Relaxed structures from a DFT study of these cases:
- an O vacancy with 2 N in place of 2 O beside it near the interface of amorphous HfO2 on amorphous InGa3Zn2O8
- an O vacancy near the interface of amorphous HfO2 on amorphous InGa3Zn2O8

They can include metastable forms and reference structures, such as a clean host or a free molecule. Learned potentials proposed many of the starting structures, and made any amorphous part.

A periodic cell (Ga30Hf40In10O160Zn20), relaxed in r2SCAN:
260
Lattice="11 0 0 0 11 0 0 0 25.96" pbc="T T T"
O 6.385 8.346 0.034
Ga 0.929 4.906 0.188
O 0.637 1.392 0.455
Ga 1.881 9.353 0.576
O 4.424 10.925 0.654
O 4.591 5.733 0.771
O 0.642 8.015 0.817
O 3.51 8.441 0.925
Zn 4.882 1.832 0.969
O 10.333 5.847 0.961
In 9.719 2.431 1.051
O 7.733 9.944 1.387
O 1.904 5.575 1.664
O 7.266 5.84 1.742
Zn 7.336 0.833 1.808
Zn 7.166 7.942 1.823
In 9.816 9.821 1.889
O 1.052 10.355 1.932
O 3.233 1.941 2.087
Zn 5.793 4.539 2.07
Ga 4.594 9.762 2.122
Ga 1.44 1.306 2.176
O 6.285 2.595 2.163
Zn 2.741 3.822 2.316
Ga 0.551 6.796 2.303
O 9.13 7.764 2.368
O 9.393 0.881 2.5
O 8.954 3.681 2.528
In 3.54 6.779 2.455
O 0.866 3.136 2.566
Ga 8.985 5.553 2.576
O 5.346 8.087 2.834
O 5.817 0.054 3.044
O 1.747 7.86 3.229
O 4.198 4.726 3.294
O 3.377 10.164 3.454
O 10.681 5.768 3.579
Zn 4.095 1.015 3.689
Zn 7.633 2.877 3.66
Ga 1.518 9.699 3.718
O 10.326 9.643 4.026
O 1.194 0.747 4.055
Ga 0.394 4.131 4.072
O 8.259 5.989 4.324
In 10.095 0.811 4.546
In 9.103 7.912 4.528
Ga 6.761 10.644 4.554
O 3.725 6.863 4.677
Ga 5.566 7.841 4.701
O 7.172 8.884 4.714
O 8.028 0.966 4.992
O 10.32 2.977 5.047
O 6.701 3.555 5.135
O 1.859 4.646 5.148
Ga 3.696 4.969 5.091
O 3.68 2.065 5.183
O 1.67 9.357 5.564
Ga 7.352 5.159 5.673
O 6.021 6.414 5.736
Ga 2.828 8.004 5.815
O 5.835 0.247 6.029
In 1.942 1.248 5.999
Zn 5.182 2.746 6.163
O 4.598 8.675 6.276
O 10.795 0.306 6.546
O 9.787 7.819 6.476
Zn 0.029 9.284 6.617
Ga 7.477 1.095 6.846
O 4.288 4.432 6.755
Ga 10.412 3.3 6.865
Zn 1.615 5.145 7.084
Ga 4.686 10.334 7.132
O 2.135 7.114 7.245
O 1.098 2.632 7.281
O 10.693 5.05 7.3
O 2.993 0.028 7.364
O 8.059 5.201 7.396
Zn 5.732 7.21 7.416
O 9.055 2.267 7.591
Ga 9.481 6.425 7.642
O 6.342 2.282 7.669
O 8.256 10.682 7.817
Ga 9.896 0.562 8.218
O 7.199 7.734 8.502
O 0.291 9.724 8.582
Ga 4.293 4.439 8.69
O 5.633 10.382 8.701
O 2.389 4.76 8.847
O 4.579 6.514 8.81
Ga 2.041 10.403 8.848
In 7.707 3.521 8.869
Ga 2.929 7.287 8.887
Ga 7.277 9.493 9.041
Zn 1.784 2.647 9.065
Zn 5.533 1.335 9.338
O 3.95 2.639 9.263
O 9.986 7.105 9.331
O 3.263 9.104 9.332
O 5.984 4.539 9.611
O 1.935 0.825 9.949
O 10.031 0.947 9.982
Ga 10.331 8.851 9.96
O 7.306 1.757 10.175
In 6.303 6.596 10.225
O 2.013 6.846 10.367
O 8.648 9.614 10.383
O 0.562 3.357 10.451
O 8.781 4.384 10.454
Ga 1.487 4.997 10.586
Ga 4.495 9.765 10.721
Ga 9.396 6.074 10.822
O 6.068 8.792 10.786
O 4.762 0.534 11.039
Zn 0.589 0.53 11.305
Ga 8.638 0.602 11.275
In 3.443 2.094 11.308
O 8.025 7.088 11.42
O 0.489 9.141 11.372
O 2.862 4.186 11.568
O 0.003 5.701 11.629
Zn 6.652 2.788 11.692
Ga 1.941 8.047 11.763
In 10.038 3.344 11.96
O 5.362 6.262 12.042
Ga 7.452 8.819 12.101
O 3.346 9.214 12.092
Ga 4.271 4.893 12.41
O 10.134 0.3 12.527
O 7.438 10.665 12.491
O 2.114 1.115 12.648
O 8.27 2.149 12.566
O 5.073 3.196 12.644
O 2.023 6.769 13.065
O 9.306 4.768 13.414
Zn 10.606 9.661 13.4
O 0.658 3.606 13.508
Zn 2.967 10.383 13.574
Hf 0.181 5.782 13.721
O 10.466 7.762 13.717
Zn 6.186 6.589 13.784
O 7.351 8.149 13.848
Hf 7.466 0.804 14.21
O 4.151 5.308 14.225
Hf 1.847 2.217 14.336
O 2.268 8.929 14.711
Hf 3.046 7.055 14.826
Zn 8.959 7.565 14.822
O 6.838 4.951 14.913
O 3.229 0.635 15.003
O 5.895 1.971 15.044
O 4.962 7.682 15
O 0.268 10.532 15.09
O 6.022 10.469 15.11
O 8.811 2.248 15.187
Hf 5.112 3.799 15.201
Hf 8.69 4.26 15.293
O 1.566 5.678 15.263
O 8.62 10.647 15.26
O 3.095 3.22 15.565
O 10.035 5.788 15.561
O 0.79 1.885 15.948
Hf 9.989 0.818 16.111
Hf 6.205 8.71 16.168
Hf 4.771 0.523 16.268
O 7.909 7.563 16.448
Hf 1.184 9.336 16.408
O 2.452 7.521 16.809
O 10.743 7.944 16.846
Hf 0.589 6.047 16.992
O 0.057 3.998 17.094
O 5.425 4.08 17.131
O 4.705 9.706 17.229
Hf 1.894 3.023 17.345
O 8.362 4.452 17.366
O 5.461 7.274 17.64
O 10.279 10.344 17.618
O 6.048 1.192 17.747
O 2.249 10.19 17.838
O 9.511 1.803 17.909
O 3.557 1.861 17.921
Hf 6.813 5.756 17.933
Hf 9.014 8.523 17.959
O 7.366 9.703 18.006
O 2.187 4.91 18.062
Hf 3.659 8.139 18.398
Hf 9.911 3.683 18.72
O 1.076 1.76 18.758
Hf 5.338 2.863 18.838
O 10.717 5.828 18.885
O 8.132 6.915 18.934
O 1.683 7.705 19.216
Hf 10.263 0.517 19.298
Hf 6.655 0.105 19.398
Hf 2.774 0.49 19.376
O 6.051 4.845 19.485
O 3.831 6.492 19.678
O 10.071 8.426 19.695
O 7.043 2.199 19.858
Hf 1.783 5.745 19.923
O 3.662 9.517 19.985
O 4.758 0.996 20.056
O 8.72 4.554 20.063
O 0.916 10.728 20.228
O 8.549 10.853 20.21
O 0.708 4.013 20.296
O 4.226 3.455 20.448
O 9.888 2.178 20.512
Hf 9.479 6.429 20.485
Hf 0.84 8.775 20.695
O 6.31 9.831 21.04
O 2.422 1.645 21.177
Hf 4.75 5.349 21.167
Hf 7.754 3.32 21.39
O 0.386 6.772 21.399
Hf 0.636 2.455 21.504
O 8.213 7.683 21.491
O 2.68 5.604 21.752
Hf 4.483 9.075 21.841
Hf 8.209 9.642 21.923
Hf 4.277 2.035 22.021
O 6.636 4.901 22.017
O 5.38 7.203 22.026
O 2.393 8.454 22.1
O 10.34 9.527 22.063
O 9.101 5.463 22.378
O 6.304 2.168 22.526
O 4.269 10.975 22.534
O 4.265 3.985 22.921
Hf 7.273 6.643 22.965
O 8.766 2.782 23.063
Hf 1.731 6.791 23.102
O 0.552 3.521 23.181
O 0.477 0.983 23.283
O 7.29 8.697 23.579
O 8.735 10.792 23.59
Hf 10.747 10.218 23.861
Hf 9.696 4.399 23.962
O 0.434 8.252 24.02
O 4.333 8.921 24.039
O 3.236 1.735 24.076
Hf 7.172 2.167 24.431
O 3.19 6.347 24.429
O 0.387 5.82 24.515
O 5.873 5.944 24.512
Hf 3.986 10.863 24.565
O 6.121 0.305 24.67
Hf 1.33 2.195 24.699
O 8.626 6.436 24.666
Hf 4.214 4.472 24.805
O 1.959 10.349 25.005
O 8.123 3.859 25.204
Hf 7.545 9.97 25.217
O 5.498 2.998 25.418
Hf 10.266 7.378 25.416
Hf 4.713 7.464 25.379
O 10.763 3.522 25.576
O 2.413 3.833 25.573
O 9.659 9.404 25.582
Zn 7.292 5.467 25.841
O 8.234 1.206 25.931
